Relaxed structures: PtY on amorphous HfO2

The learned potential PET-MAD made the oxide and the electrode by melting and quenching. DFT then relaxed the atoms toward forces of 0.1 eV/Å.

A periodic stack of oxide and electrode (Hf42O84Pt25Y25), relaxed in r2SCAN:
176
Lattice="10.5 0 0 0 10.5 0 0 0 25.5354" pbc="T T T"
O 8.804 3.275 0.124
Hf 3.885 5.939 0.222
Hf 5.412 0.336 0.363
O 1.206 2.405 0.862
O 6.951 9.388 0.906
Hf 6.87 7.262 0.995
O 0.198 8.054 1.088
O 0.548 4.814 1.532
O 9.026 1.034 1.615
O 3.369 4.487 1.646
O 5.426 6.01 1.622
O 1.821 10.266 1.738
O 2.97 7.088 1.753
O 4.603 9.691 1.867
Hf 10.37 9.905 1.953
O 6.037 1.31 2.147
O 8.687 6.764 2.119
Hf 0.185 6.517 2.421
Hf 1.882 3.485 2.492
Hf 3.043 8.94 2.808
O 6.55 7.828 2.96
Hf 6.666 9.845 3.009
O 8.775 9.23 3.219
Hf 4.14 5.747 3.262
O 2.84 1.947 3.423
Hf 8.975 2.06 3.388
O 1.097 8.075 3.486
Hf 4.829 1.981 3.626
O 5.303 3.957 3.617
O 10.408 0.506 3.802
O 0.24 3.119 3.77
O 2.316 5.033 3.949
Hf 8.28 7.326 4.091
O 4.079 7.71 4.147
O 7.979 3.624 4.17
O 9.822 5.864 4.186
O 5.213 0.089 4.335
O 7.707 0.83 4.372
O 2.386 10.004 4.652
Hf 1.369 1.312 5.102
O 6.995 6.233 5.171
O 7.155 8.926 5.157
O 4.575 5.548 5.347
Hf 9.13 10.066 5.341
Hf 9.692 4.215 5.402
Hf 6.342 4.286 5.435
O 9.733 8.156 5.448
Hf 1.287 8.467 5.475
O 5.448 2.308 5.62
O 9.816 2.058 5.753
Hf 5.482 7.616 5.797
O 2.463 2.778 5.911
Hf 2.654 5.081 6.134
Hf 6.255 0.398 6.15
O 2.275 7.047 6.34
O 0.488 10.204 6.395
O 0.636 4.829 6.584
O 8.124 4.081 6.769
O 5.292 9.378 6.891
O 8.129 0.043 7.039
Y 3.788 2.256 7.567
Y 8.835 2.103 7.847
Pt 5.546 6.688 8.242
Pt 3.657 4.788 8.612
Y 0.78 5.021 8.834
Y 6.857 9.091 8.858
Y 0.307 9.848 8.95
Pt 6.305 1.722 8.972
Pt 0.952 2.122 8.971
Y 7.072 4.656 8.95
Pt 2.86 0.303 9.561
Pt 9.296 7.433 9.642
Y 3.556 7.894 9.899
Y 4.264 2.837 10.846
Pt 9.291 4.65 10.765
Pt 5.147 10.244 10.767
Pt 5.201 5.913 11.032
Pt 2.526 5.083 11.298
Y 7.694 0.842 11.65
Y 0.679 2.804 11.631
Pt 9.751 9.461 11.611
Pt 6.942 3.615 11.687
Y 0.484 6.931 11.826
Y 7.749 6.577 11.934
Y 2.248 10.298 12.282
Pt 2.959 7.46 12.813
Y 5.396 8.719 13.083
Pt 5.521 1.838 13.214
Pt 2.932 2.577 13.455
Pt 10.084 0.931 13.555
Y 5.208 4.8 13.677
Y 8.628 3.522 13.962
Pt 9.676 6.152 14.268
Y 1.839 4.991 14.513
Y 8.954 8.926 14.504
Pt 3.99 0.058 14.804
Pt 6.978 0.263 14.772
Pt 7.074 6.746 15.287
Pt 4.254 6.946 15.251
Y 2.044 8.511 15.347
Y 1.571 1.43 15.733
Y 5.302 2.193 16.127
Pt 7.554 4.056 16.392
Pt 0.069 3.754 16.506
Y 5.783 8.987 16.62
Y 8.772 1.349 16.704
Pt 2.938 3.588 16.9
Pt 0.061 9.682 16.898
Y 9.295 6.315 17.134
Y 5.226 5.562 17.365
O 5.469 1.58 18.361
O 8.397 0.523 18.754
O 6.107 9.147 18.892
Hf 1.167 3.79 19.116
O 0.149 5.608 19.052
Hf 4.162 2.932 19.167
O 7.992 6.834 19.215
O 5.207 6.651 19.366
O 3.033 4.708 19.519
Hf 10.276 0.227 19.574
Hf 6.584 0.468 19.589
O 10.471 2.252 19.84
O 2.674 2.111 20.074
O 1.686 10.12 20.157
O 5.474 4.133 20.287
Hf 9.385 6.154 20.434
Hf 6.553 7.804 20.365
O 9.972 8.691 20.424
Hf 4.128 5.762 20.844
O 8.771 4.281 20.919
O 7.296 1.802 20.968
O 4.994 0.694 21.098
Hf 1.388 8.385 21.21
O 2.394 6.645 21.288
O 7.164 9.671 21.332
Hf 3.055 0.62 21.374
O 1.038 3.941 21.408
Hf 6.941 3.657 21.511
O 9.767 0.584 21.592
Hf 9.973 2.668 21.926
O 8.08 7.236 21.864
O 5.145 7.349 21.927
O 3.134 9.178 21.993
O 0.056 6.631 22.061
Hf 9.044 9.18 22.339
O 3.585 4.578 22.446
Hf 6.591 0.827 22.77
Hf 1.562 5.335 22.789
O 5.619 2.71 22.948
O 0.611 9.107 22.861
O 7.178 4.957 23.027
O 2.663 1.499 23.143
O 8.149 2.513 23.156
O 10.02 4.372 23.332
Hf 4.189 8.363 23.543
Hf 8.873 6.179 23.6
O 8.176 10.432 23.677
Hf 3.831 3.115 23.867
O 5.292 10.091 23.889
O 0.165 1.994 24.063
O 2.72 6.924 24.134
O 9.222 8.071 24.121
O 2.183 4.189 24.501
Hf 7.025 3.806 24.668
O 0.319 6.115 24.668
Hf 0.811 8.152 24.709
O 2.552 9.423 24.734
Hf 8.947 1.252 25.03
O 6.778 1.627 25.046
O 5.051 4.301 25.023
Hf 1.854 0.811 25.119
O 5.224 7.399 25.055
Hf 0.233 3.915 25.246
O 7.742 5.78 25.28
O 10.48 10.288 25.406
O 3.797 1.562 25.458

A periodic stack of oxide and electrode (Hf42O84Pt25Y25), relaxed in r2SCAN:
176
Lattice="10.5 0 0 0 10.5 0 0 0 25.4939" pbc="T T T"
Hf 7.731 6.842 0.088
O 6.498 8.719 0.267
Hf 5.193 2.956 0.407
O 9.398 7.997 0.428
Hf 7.041 0.158 0.512
O 4.699 0.926 0.481
O 7.038 2.154 0.847
O 3.773 8.706 0.807
O 1.013 5.477 1.033
Hf 2.465 7.092 0.953
O 8.923 0.202 1.1
Hf 0.153 1.23 1.377
O 2.19 0.759 1.495
O 9.569 3.213 1.873
O 3.907 2.986 1.966
O 6.856 6.899 1.968
O 6.064 4.123 2.104
Hf 5.237 8.256 2.096
O 4.031 6.467 2.154
O 1.411 8.164 2.282
O 6.172 10.115 2.308
Hf 9.907 8.403 2.419
Hf 3.96 0.954 2.593
Hf 7.722 3.027 2.62
O 9.425 6.38 2.723
Hf 0.117 4.703 2.931
O 0.166 10.389 3.068
Hf 4.338 4.649 3.153
O 2.191 4.61 3.328
O 3.721 9.509 3.287
O 8.107 1.345 3.674
O 8.346 8.672 3.76
Hf 7.48 6.495 3.898
O 5.434 1.291 4.041
O 0.356 2.672 3.969
O 8.279 4.466 3.981
O 2.744 1.442 4.196
O 5.871 8.173 4.233
Hf 1.843 9.39 4.21
Hf 6.853 10.213 4.283
O 5.723 5.444 4.504
O 0.292 7.964 4.471
Hf 9.762 1.25 4.924
O 4.163 3.427 4.857
O 0.29 5.045 5
Hf 2.029 3.363 5.051
O 2.74 7.659 5.156
O 8.519 6.721 5.613
O 0.425 10.267 5.673
Hf 4.242 1.326 5.763
Hf 9.434 8.522 5.846
Hf 4.481 8.407 5.859
O 3.072 10.014 5.895
O 8.281 10.245 5.853
O 5.679 10.185 5.969
Hf 1.392 6.352 6.077
O 9.028 2.536 6.166
Hf 8.934 4.509 6.151
O 2.866 5.038 6.157
Hf 5.08 4.645 6.413
O 4.921 6.715 6.826
O 7.082 4.692 6.949
O 5.153 2.56 7.076
O 0.519 8.013 7.069
Pt 1.81 2.61 7.635
Y 1.639 10.321 7.625
Y 6.929 10.283 7.914
Pt 10.492 4.78 8.228
Y 5.003 7.138 8.983
Pt 4.021 9.707 8.997
Y 4.356 2.079 9.122
Y 7.676 5.122 9.145
Y 0.089 7.414 9.108
Pt 7.766 8.024 9.373
Y 9.901 2.269 9.513
Pt 9.612 9.982 9.99
Pt 4.952 4.647 10.122
Y 2.078 4.735 10.242
Pt 7.274 1.203 10.276
Pt 2.64 7.612 10.495
Pt 9.775 4.944 11.159
Y 1.621 10.085 11.325
Y 5.583 9.67 11.462
Pt 6.752 6.507 11.562
Pt 0.848 2.549 11.82
Y 6.303 3.044 12.086
Y 9.411 7.666 12.17
Pt 3.474 3.394 12.513
Y 4.209 6.114 12.689
Y 8.634 0.429 12.931
Pt 1.569 7.481 13.073
Pt 9.077 3.181 13.205
Pt 7.085 8.519 13.541
Pt 4.806 0.734 13.711
Y 1.063 4.71 13.892
Y 1.96 1.382 14.109
Y 7.635 5.439 14.258
Pt 0.405 9.712 14.434
Pt 6.981 2.329 14.835
Y 3.289 8.776 14.957
Y 4.482 3.579 15.274
Pt 5.323 6.7 15.275
Pt 2.771 5.986 15.771
Y 0.12 7.362 15.919
Pt 7.836 7.635 15.943
Y 9.463 2.596 16.146
Y 6.458 10.206 16.059
Pt 3.778 0.769 16.324
Pt 1.842 3.022 16.255
Pt 8.929 5.25 16.936
Y 1.075 0.005 17.448
Pt 2.101 7.834 17.867
Y 6.134 6.303 17.976
O 9.411 1.606 18.19
Y 1.303 5.121 18.165
O 6.804 10.152 18.37
O 1.837 1.721 18.864
Hf 3.781 1.315 18.962
O 5.591 2.223 18.958
Hf 7.567 1.435 19.14
Hf 8.817 4.936 19.433
O 5.099 4.935 19.479
O 4.979 7.536 19.459
O 0.367 10.146 19.626
O 7.584 6.527 19.799
O 4.008 10.104 19.834
O 7.554 3.438 19.913
O 10.415 6.399 19.861
Hf 5.766 9.345 19.925
Hf 0.193 1.734 20.011
O 10.464 3.808 20.032
O 2.294 4.861 20.141
Hf 0.663 8.386 20.427
Hf 3.853 6.162 20.516
O 8.88 1.212 20.746
Hf 5.597 3.404 20.666
O 6.535 0.553 20.838
O 3.921 2.194 20.94
O 2.035 6.995 21.338
Hf 0.707 5.312 21.428
Hf 7.888 6.979 21.708
O 9.541 8.124 21.654
O 6.5 8.535 21.742
O 1.13 1.823 21.796
O 4.167 4.495 21.929
O 9.094 5.195 21.951
Hf 7.731 0.994 22.425
O 6.599 2.729 22.44
O 6.584 5.45 22.358
O 4.358 7.04 22.407
O 1.201 9.087 22.462
Hf 2.932 2.776 22.591
O 1.386 4.093 23.019
Hf 2.551 7.698 23.223
O 9.018 2.481 23.293
Hf 7.831 4.139 23.32
O 9.373 10.428 23.265
O 0.551 6.525 23.481
Hf 0.286 1.424 23.624
Hf 4.83 5.328 23.694
O 8.118 7.732 23.733
Hf 5.791 8.629 23.682
O 3.897 9.255 23.734
Hf 10.107 8.57 23.773
O 6.683 0.028 23.939
O 2.493 1.257 23.853
O 3.993 3.465 24.305
O 3.109 6.182 24.629
O 5.869 6.812 24.603
O 6.362 4.317 24.765
Hf 0.415 4.802 24.764
O 8.927 5.171 24.878
O 1.631 8.399 24.963
O 0.6 0.105 25.177
O 0.413 2.742 25.22
Hf 2.729 10.286 25.233

A periodic stack of oxide and electrode (Hf42O84Pt25Y25), relaxed in r2SCAN:
176
Lattice="10.5 0 0 0 10.5 0 0 0 25.4927" pbc="T T T"
O 1.59 0.668 0.116
O 6.792 0.898 0.072
Hf 1.414 4.548 0.64
Hf 6.475 9.45 0.746
O 9.998 5.557 0.882
O 8.454 2.396 1.033
O 7.414 5.144 1.041
O 7.713 7.784 1.008
O 2.102 6.459 1.301
O 4.804 0.125 1.398
Hf 0.019 1.109 1.41
O 4.929 2.849 1.435
O 0.269 3.133 1.438
O 4.739 6.188 1.578
O 2.826 9.203 1.766
Hf 6.553 1.688 1.959
Hf 8.979 4.149 2.052
O 10.468 9.552 2.223
O 2.676 4.226 2.308
Hf 6.617 6.693 2.393
Hf 1.373 8.023 2.368
O 5.623 8.463 2.396
O 7.51 10.425 2.373
O 1.863 1.286 2.639
Hf 3.468 2.508 2.998
O 7.534 2.95 3.294
Hf 3.701 5.71 3.32
Hf 4.227 9.667 3.281
O 9.801 1.286 3.376
O 7.836 5.38 3.433
O 4.989 1.141 3.656
O 10.276 4.608 3.713
O 2.948 7.571 3.726
Hf 8.932 9.687 3.678
O 8.184 7.867 3.756
O 0.416 7.429 4.063
O 4.564 3.888 4.22
O 5.51 6.267 4.182
Hf 1.137 0.83 4.555
Hf 9.194 6.277 4.649
O 2.589 10.004 4.557
O 2.245 2.696 4.757
Hf 8.583 2.26 4.909
O 5.426 9.305 4.943
Hf 6.614 4.571 5.092
O 2.466 5.337 5.12
O 7.897 0.345 5.178
O 10.271 9.925 5.213
Hf 0.687 4.045 5.548
O 8.681 4.207 5.616
O 6.712 2.571 5.737
Hf 1.887 7.311 5.663
Hf 5.878 0.671 5.815
O 10.428 2.144 5.799
O 7.492 6.397 5.913
Hf 3.661 3.629 6.198
O 0.151 5.974 6.159
Hf 5.855 7.753 6.177
O 4.167 1.715 6.43
O 3.866 7.387 6.451
O 5.307 4.748 6.669
O 1.925 3.785 7.208
Y 9.232 10.129 7.3
Pt 1.06 8.621 7.976
Pt 6.251 9.881 8.013
Y 9.518 6.397 8.071
Y 3.614 0.735 8.332
Y 3.65 7.757 8.649
Y 6.135 4.956 8.732
Pt 7.012 7.511 8.909
Pt 8.939 3.564 9.082
Pt 0.883 0.484 9.31
Y 1.488 3.607 9.415
Y 6.746 1.728 9.828
Pt 1.072 6.324 9.967
Pt 4.197 2.876 10.137
Pt 3.756 5.531 10.382
Pt 7.873 9.744 10.46
Pt 4.956 9.872 10.486
Y 10.485 8.64 10.934
Y 9.738 1.513 11.324
Y 8.95 5.294 11.283
Pt 2.837 8.21 11.358
Pt 6.101 4.647 11.546
Y 2.771 0.678 11.614
Y 5.713 7.39 11.564
Pt 1.369 2.928 12.54
Pt 7.726 2.852 12.574
Y 1.84 5.73 12.627
Pt 8.387 8.006 12.748
Y 6.814 0.16 13.127
Y 4.423 3.203 13.204
Y 3.214 8.747 14.01
Pt 10.026 6.178 14.129
Y 7.153 5.674 14.339
Pt 5.969 8.184 14.29
Pt 4.403 0.752 14.564
Y 9.815 3.365 14.58
Pt 4.138 6.113 14.858
Y 10.031 8.94 14.905
Pt 2.187 4.019 15.045
Pt 6.746 3.009 15.063
Y 1.899 1.287 15.692
Pt 9.528 0.957 15.981
Pt 7.598 9.236 16.186
Y 1.504 6.355 16.387
Y 4.549 3.897 16.577
Pt 2.037 9.066 16.744
Y 4.865 8.236 16.878
Y 6.868 1.259 17.111
Pt 4.238 0.496 17.498
Y 9.408 10.017 18.495
O 1.443 6.199 18.628
O 4.756 4.091 18.828
O 4.526 7.553 18.891
O 7.472 2.345 18.996
O 10.076 4.204 19.348
O 7.075 5.816 19.348
Hf 4.279 2.143 19.425
O 2.191 2.718 19.421
O 0.971 9.992 19.373
O 9.658 7.984 19.452
Hf 8.191 4.118 19.648
Hf 1.223 8 19.557
Hf 1.459 4.57 19.793
Hf 5.025 5.859 19.91
O 7.563 9.867 19.861
Hf 4.514 9.27 20.132
O 9.671 1.222 20.255
Hf 7.916 7.56 20.343
Hf 1.177 1.194 20.353
O 3.289 0.58 20.507
O 3.153 5.494 20.648
Hf 7.634 1.166 20.818
O 2.792 8.549 20.836
O 5.823 7.662 20.939
O 5.565 1.673 20.964
O 7.86 3.302 21.424
O 8.652 5.875 21.411
O 0.769 7.265 21.619
O 1.133 4.517 21.781
O 5.421 5.157 21.784
O 7.904 8.409 22.12
O 5.103 9.821 22.103
O 1.758 1.734 22.177
Hf 3.991 1.145 22.407
Hf 3.202 5.048 22.663
Hf 10.374 5.789 22.74
O 0.32 9.824 22.735
O 8.133 0.724 22.767
O 3.899 3.175 22.803
Hf 7.117 4.721 22.757
Hf 2.032 8.397 22.827
Hf 5.908 8.158 23.027
O 3.763 7.18 23.087
O 2.775 10.209 23.339
Hf 8.992 9.334 23.532
Hf 0.818 1.025 23.786
O 8.915 4.873 23.848
O 6.797 6.451 23.86
O 9.73 7.461 24.021
O 10.089 2.494 24.086
O 6.601 3.26 24.061
O 1.636 5.64 24.07
O 7.15 9.124 24.342
O 4.367 1.175 24.441
Hf 8.18 1.941 24.468
O 4.267 5.143 24.533
Hf 4.511 3.138 24.932
O 2.21 8.336 24.883
O 9.544 0.207 25.076
O 4.849 8.531 25.088
O 2.545 3.213 25.236
Hf 8.422 6.343 25.237
Hf 3.631 6.869 25.347
Hf 3.332 10.105 25.434

A periodic stack of oxide and electrode (Hf42O84Pt25Y25), relaxed in r2SCAN:
176
Lattice="10.5 0 0 0 10.5 0 0 0 25.4116" pbc="T T T"
O 8.837 8.333 0.029
O 4.654 0.381 0.144
Hf 5.526 4.428 0.192
Hf 3.27 7.125 0.341
Hf 3.041 1.737 0.38
Hf 7.207 7.148 0.632
O 1.136 1.093 0.761
O 7.082 10.294 0.986
O 9.093 6.069 1.099
O 5.274 7.798 1.102
O 8.998 2.91 1.269
O 1.523 6.329 1.284
O 2.994 8.893 1.332
O 4.013 5.505 1.434
O 0.405 9.251 1.52
Hf 7.125 1.94 1.823
O 6.73 5.414 1.774
Hf 4.995 9.745 1.796
O 2.64 3.064 1.88
O 5.384 3.19 1.922
Hf 8.949 9.513 1.925
O 3.346 0.702 2.315
Hf 8.793 4.663 2.499
O 7.629 8.07 2.516
Hf 2.295 4.869 2.597
Hf 1.804 9.969 2.791
O 8.551 0.71 2.889
O 5.779 0.867 3.02
O 0.239 4.177 3.033
Hf 5.186 5.225 3.249
O 7.592 3.24 3.355
Hf 4.06 2.46 3.451
O 4.684 9.102 3.724
O 0.838 0.854 3.948
O 9.614 9.004 3.939
O 3.245 6.008 4.135
O 8.527 5.678 4.201
O 2.053 8.629 4.277
Hf 0.508 2.773 4.453
O 2.477 3.476 4.486
Hf 7.711 7.522 4.459
O 5.395 3.807 4.617
O 5.784 6.821 4.614
Hf 8.736 0.318 4.901
Hf 5.425 0.007 5.055
O 3.983 1.273 5.076
Hf 3.924 7.775 5.106
O 9.261 2.26 5.256
O 7.279 9.323 5.282
O 6.986 1.263 5.392
Hf 7.205 3.208 5.483
Hf 0.422 8.482 5.57
Hf 2.369 4.965 5.934
O 1.042 6.578 5.994
O 0.554 4.094 6.054
O 9.042 7.458 6.126
O 4.584 9.226 6.416
O 9.809 10.048 6.445
Hf 9.748 5.607 6.731
O 3.619 6.527 6.747
O 8.262 4.297 6.768
O 1.695 9.126 6.971
Pt 5.456 2.758 7.783
Y 0.746 0.393 7.933
Y 8.23 8.71 8.025
Y 4.948 5.342 8.082
Y 2.042 7.476 8.403
Y 4.534 10.287 8.5
Pt 7.182 0.852 8.635
Pt 2.937 2.305 8.722
Y 8.122 3.62 8.958
Pt 10.096 6.314 9.157
Pt 7.092 6.306 9.297
Pt 0.068 9.067 9.964
Pt 10.201 2.014 10.108
Y 1.393 4.29 10.151
Pt 6.241 8.711 10.345
Pt 3.294 8.761 10.519
Y 5.011 2.762 10.848
Y 8.291 0.133 11.065
Y 1.976 0.799 11.158
Y 8.512 7.148 11.444
Pt 7.063 4.553 11.546
Y 4.668 6.422 11.545
Pt 4.856 0.182 11.71
Y 1.247 7.892 12.306
Y 9.369 3.122 12.653
Pt 0.655 5.245 12.81
Pt 3.281 4.162 12.981
Pt 6.861 1.466 13.141
Pt 3.626 8.756 13.383
Pt 6.58 6.591 13.478
Pt 9.553 9.228 13.507
Pt 0.696 1.001 13.87
Y 3.599 1.359 14.083
Y 6.518 9.312 14.093
Y 6.264 3.917 14.253
Y 9.232 6.576 14.697
Y 3.999 6.531 15.116
Y 1.147 3.817 15.263
Y 8.699 1.251 15.769
Pt 8.707 4.131 15.797
Y 1.114 9.157 15.832
Pt 3.903 3.633 15.878
Pt 5.882 1.275 16.008
Pt 4.005 9.604 15.983
Pt 6.724 6.361 16.193
Pt 8.477 8.879 16.182
Pt 1.144 1.309 16.616
Y 5.965 8.634 17.621
Y 6.127 4.051 17.707
Y 3.647 1.392 17.775
O 8.792 1.29 17.981
O 0.456 8.732 18.216
Hf 10.355 0.111 18.613
O 5.39 2.153 19.203
Hf 7.335 1.472 19.322
O 7.648 3.531 19.309
O 1.73 5.868 19.305
O 4.265 7.883 19.262
Hf 0.03 7.108 19.397
O 5.725 5.365 19.541
O 6.237 9.834 19.65
Hf 3.828 5.981 19.779
O 8.454 7.388 19.758
O 3.278 0.667 19.933
O 3.264 3.905 19.89
O 8.735 10.371 20.06
Hf 1.208 4.033 20.218
O 9.849 5.234 20.29
Hf 7.699 5.351 20.326
O 0.632 0.524 20.51
Hf 4.29 9.463 20.472
Hf 4.308 2.426 20.882
O 0.634 7.782 21.05
Hf 7.511 8.767 20.958
O 10.335 2.899 21.282
O 7.532 1.683 21.353
O 6.889 6.82 21.641
Hf 9.504 0.994 21.709
O 3.699 6.412 21.723
O 2.735 9.083 21.795
O 2.504 2.577 21.931
Hf 2.099 0.531 21.959
O 1.44 4.946 22.005
O 5.551 8.876 21.984
O 4.316 0.676 22.09
O 7.898 4.392 22.133
O 5.251 3.4 22.313
O 8.505 9.648 22.497
Hf 9.844 4.489 22.625
Hf 1.779 7.19 22.561
O 0.381 0.365 23.11
Hf 6.963 2.642 23.108
O 10.183 6.452 23.135
Hf 5.515 6.915 23.147
O 9.062 2.336 23.457
Hf 2.899 4.117 23.494
O 6.466 0.698 23.654
Hf 4.67 10.004 23.707
O 3.895 8.048 23.985
O 2.655 0.204 24.097
O 4.425 5.46 24.139
O 2.043 5.83 24.277
O 6.428 8.463 24.308
O 1.213 8.111 24.403
Hf 7.823 9.909 24.392
O 1.646 2.93 24.539
O 6.749 5.88 24.555
O 10.095 4.429 24.65
O 4.131 3.101 24.802
Hf 0.834 9.988 24.943
O 6.846 2.958 25.149
Hf 10.199 2.417 25.199
Hf 0.068 6.392 25.155
O 9.424 0.357 25.311

A periodic stack of oxide and electrode (Hf42O84Pt25Y25), relaxed in r2SCAN:
176
Lattice="10.5 0 0 0 10.5 0 0 0 25.4163" pbc="T T T"
Hf 7.523 7.502 0.122
Hf 4.555 10.489 0.092
Hf 1.181 1.183 0.206
Hf 2.216 4.835 0.233
O 8.029 5.35 0.498
Hf 0.218 8.066 0.487
O 0.449 5.892 0.61
O 8.862 9.095 0.563
Hf 7.873 0.505 0.875
O 9.808 1.218 0.955
O 1.38 9.829 0.967
O 5.872 1.276 1.099
O 1.918 7.443 1.647
O 6.004 4.381 1.848
O 4.225 9.488 1.802
O 1.463 2.095 1.994
O 7.951 2.345 2.002
O 7.114 7.129 2.099
O 2.316 4.701 2.292
O 9.902 7.588 2.508
O 7.269 9.868 2.533
Hf 9.981 2.493 2.645
Hf 7.779 5.175 2.635
O 9.744 4.517 2.679
Hf 5.901 2.607 2.813
Hf 2.43 9.019 2.807
Hf 0.806 6.135 2.921
O 4.088 1.389 3.015
Hf 2.702 2.948 3.34
Hf 5.41 10.185 3.406
Hf 8.172 8.255 3.458
O 1.243 10.276 3.792
O 7.229 3.763 4.041
O 4.495 3.595 4.115
O 1.915 7.472 4.131
O 9.344 1.404 4.191
O 6.379 1.246 4.281
O 8.053 6.363 4.284
O 3.93 9.13 4.324
O 1.051 3.026 4.378
O 6.455 8.73 4.726
O 0.095 6.067 4.906
O 9.097 9.095 5.148
Hf 0.041 0.078 5.247
Hf 7.835 2.293 5.38
Hf 4.727 7.828 5.694
O 9.291 3.671 5.965
Hf 8.974 5.662 6.012
O 5.22 5.938 5.983
Hf 4.8 4.045 6.063
O 2.732 4.335 6.139
Hf 1.173 7.469 6.128
Hf 0.893 3.533 6.477
O 7.819 0.684 6.642
O 0.56 1.502 6.605
O 6.496 3.066 6.642
O 3.051 7.434 6.734
Hf 7.532 9.15 6.675
O 0.892 9.366 6.656
O 7.812 7.13 6.911
O 5.504 8.911 7.13
Pt 0.21 5.833 8.097
Y 3.057 5.727 8.21
Y 1.193 0.422 8.417
Y 6.452 1.605 8.375
Pt 4.035 3.066 8.526
Y 8.196 6.846 9.048
Pt 1.448 3.499 9.176
Y 5.126 9.028 9.304
Pt 7.977 9.693 9.312
Pt 0.048 8.26 9.695
Pt 3.664 0.825 9.876
Y 9.357 3.28 10.173
Y 5.56 4.281 10.458
Pt 3.711 6.961 10.603
Pt 10.017 0.386 10.754
Y 0.866 6.008 11.154
Pt 7.432 1.696 11.299
Y 2.063 9.395 11.44
Pt 7.987 5.699 11.594
Y 2.025 2.437 11.811
Y 8.587 8.618 11.95
Pt 3.552 4.81 12.275
Y 5.074 0.909 12.399
Y 5.562 7.058 12.615
Pt 10.165 3.912 12.781
Pt 2.631 7.282 13.256
Y 9.713 1.237 13.514
Y 7.236 3.72 13.515
Pt 1.903 0.239 13.885
Pt 6.704 9.594 13.891
Pt 9.27 6.178 14.01
Pt 4.418 3.239 14.169
Y 1.767 4.833 14.472
Y 0.388 8.322 14.718
Y 4.062 9.145 14.993
Pt 4.566 6.164 15.122
Pt 5.775 1.221 15.38
Y 7.228 7.4 15.48
Pt 8.238 2.593 15.915
Pt 0.436 2.937 16.047
Pt 10.047 0.325 16.141
Y 3.018 1.605 16.219
Y 5.76 4.118 16.68
Y 9.603 5.335 16.863
Pt 1.798 9.441 16.874
Pt 2.652 4.204 17.222
Pt 9.283 8.399 17.162
Y 7.43 0.213 17.454
Y 3.373 6.927 17.6
O 7.497 5.334 17.688
O 0.894 6.282 18.202
O 3.198 1.491 18.63
Y 10.43 1.79 18.559
O 5.705 3.378 18.863
O 5.396 7.201 18.922
O 9.72 4.057 18.976
Hf 7.541 7.295 18.989
O 8.316 1.544 19.126
Hf 7.703 3.711 19.236
Hf 2.603 10.185 19.216
Hf 0.517 7.943 19.375
O 7.358 9.343 19.375
Hf 3.802 3.247 19.456
Hf 1.099 4.739 19.484
O 0.318 10.198 19.536
O 2.722 8.024 19.576
O 4.604 9.876 19.754
O 1.272 2.752 20.243
O 7.4 5.583 20.188
O 9.166 7.8 20.317
O 2.979 4.829 20.527
Hf 4.525 7.924 20.547
Hf 8.868 10.045 20.558
O 0.768 6.191 20.905
O 4.39 2.428 21.332
O 7.406 3.323 21.266
O 2.775 0.203 21.415
Hf 4.994 0.546 21.357
O 0.757 8.691 21.474
O 7.1 0.562 21.616
O 9.678 1.203 21.552
O 5.301 6.428 21.845
Hf 0.917 2.112 22.137
Hf 6.926 5.146 22.083
O 5.301 9.09 22.14
O 3.095 7.576 22.16
Hf 2.316 5.623 22.303
O 8.723 9.136 22.424
Hf 9.973 7.396 22.506
O 8.71 5.75 22.613
Hf 8.262 2.186 22.712
O 2.359 3.494 22.883
Hf 2.058 9.373 22.854
O 10.011 3.217 23.002
O 5.432 4.139 23.278
Hf 6.999 9.709 23.265
O 0.654 5.726 23.367
O 5.138 0.896 23.462
O 1.158 0.672 23.568
Hf 4.068 2.711 23.584
O 6.82 7.683 23.597
Hf 4.688 7.372 23.653
O 7.75 3.768 24.023
O 0.752 8.38 23.976
O 7.926 0.856 24.213
O 3.189 5.977 24.157
O 3.664 9.045 24.28
Hf 9.645 4.875 24.461
O 9.277 7.054 24.59
O 3.193 1.402 25.102
O 0.83 3.486 25.235
O 5.619 6.386 25.232
Hf 6.107 4.501 25.268
O 6.39 9.488 25.264
O 4.088 3.78 25.393
